Relaxed structures from a DFT study of the aqueous cleavage of the V-O bond of VO(OH)2-OVO(OH)2 (a cluster model of V2O5) by F⁻; 3 further explicit waters

They can include metastable forms and fragments. Learned potentials proposed many of the starting structures.

The reactants' complex (1 F, 10 H, 10 O and 2 V atoms, charge -1, singlet), relaxed in B3LYP-D4 in a continuum of water:
23
pbc="F F F"
O -1.455 0.985 -3.505
V -0.759 0.616 -2.092
O 0.25 -0.664 -2.279
O 0.225 2.028 -1.483
O -2.05 0.213 -0.867
V -2.597 -0.683 0.536
O -4.18 -0.91 0.479
O -2.243 0.213 2.005
O -1.822 -2.271 0.556
F 0.122 0.702 2.741
O 0.787 -2.088 -0.067
O 2.604 1.583 -0.286
O 1.871 -0.218 1.449
H 1.756 1.825 -0.74
H 0.01 2.917 -1.809
H -1.279 0.4 2.269
H -0.833 -2.273 0.403
H 0.662 -1.622 -0.938
H 1.295 -2.892 -0.254
H 2.184 0.491 0.794
H 1.036 0.217 2.06
H 2.917 2.4 0.133
H 1.498 -0.969 0.896

The products' complex (1 F, 10 H, 10 O and 2 V atoms, charge -1, singlet), relaxed in B3LYP-D4 in a continuum of water:
23
pbc="F F F"
O 2.257 0.796 -0.66
V 2.145 0.172 0.848
O 3.569 0.647 1.862
O 0.601 0.799 1.596
O 2.054 -1.459 0.786
V -1.684 -1.997 0.47
O -2.691 -1.074 -0.439
O -1.293 -1.21 1.834
O -0.186 -2.291 -0.474
F -2.478 -3.556 0.87
O -0.783 2.574 0.15
O -1.686 1.011 -1.642
O 0.366 -0.292 -2.349
H 4.04 1.466 1.633
H -1.364 1.673 -0.912
H 0.674 -2.111 -0.005
H -0.256 1.962 0.736
H -0.077 0.115 1.811
H -1.472 2.952 0.718
H -0.827 0.532 -1.997
H -2.183 0.272 -1.164
H 0.163 -1.102 -1.825
H 1.109 0.122 -1.847

An intermediate (1 F, 10 H, 10 O and 2 V atoms, charge -1, singlet), relaxed in B3LYP-D4 in a continuum of water:
23
pbc="F F F"
O 0.215 3.001 2.07
V 0.173 1.715 1.096
O 1.698 1.33 0.596
O -0.501 0.252 1.981
O -0.874 2.063 -0.333
V -1.371 1.618 -1.982
O -0.078 1.032 -2.803
O -2.508 0.459 -1.886
O 1.758 -0.247 -1.453
F -2.036 3.055 -2.83
O 1.303 -1.852 2.163
O 0.72 -2.292 -0.478
O -1.796 -1.434 0.1
H 1.077 0.195 -2.055
H -0.242 -2.057 -0.385
H 0.694 -1.076 2.185
H 1.815 0.371 -0.644
H 2.185 -1.481 2.316
H 1.314 -1.146 -1.079
H -1.036 0.412 2.777
H 1.044 -2.251 0.458
H -1.44 -0.834 0.791
H -2.114 -0.832 -0.606

An intermediate (1 F, 10 H, 10 O and 2 V atoms, charge -1, singlet), relaxed in B3LYP-D4 in a continuum of water:
23
pbc="F F F"
O -2.308 1.595 -2.075
V -1.5 0.597 -1.101
O -1.621 -0.936 -1.632
O -2.104 0.688 0.606
O 0.347 1.058 -1.099
V 1.148 2.619 -0.426
O 1.919 2.218 0.939
O -0.03 3.658 -0.081
O 1.876 -0.88 -0.985
F 2.288 3.322 -1.614
O 0.127 0.395 2.362
O -1.305 -3.007 0.203
O 1.036 -1.981 1.262
H -1.184 -3.831 -0.294
H 0.208 -2.417 0.946
H 1.605 -1.359 -0.14
H 1.708 -1.502 -1.709
H -0.669 0.52 1.801
H 0.77 1.04 2.009
H -2.6 1.482 0.867
H -1.443 -2.314 -0.483
H 0.724 -1.164 1.722
H 1.008 0.201 -1.078

A reactant or product on its own (4 H, 7 O and 2 V atoms, singlet), relaxed in B3LYP-D4 in a continuum of water:
13
pbc="F F F"
O -1.266 1.281 -1.543
V -0.369 1.63 -0.294
O 0.998 2.633 -0.795
O -1.322 2.503 0.913
O 0.25 0.132 0.435
V 0.358 -1.636 0.282
O -0.297 -2.088 -1.078
O 2.061 -2.111 0.323
O -0.491 -2.387 1.64
H 1.143 2.862 -1.73
H -2.273 2.673 0.785
H 2.484 -2.547 -0.438
H -1.276 -2.946 1.501
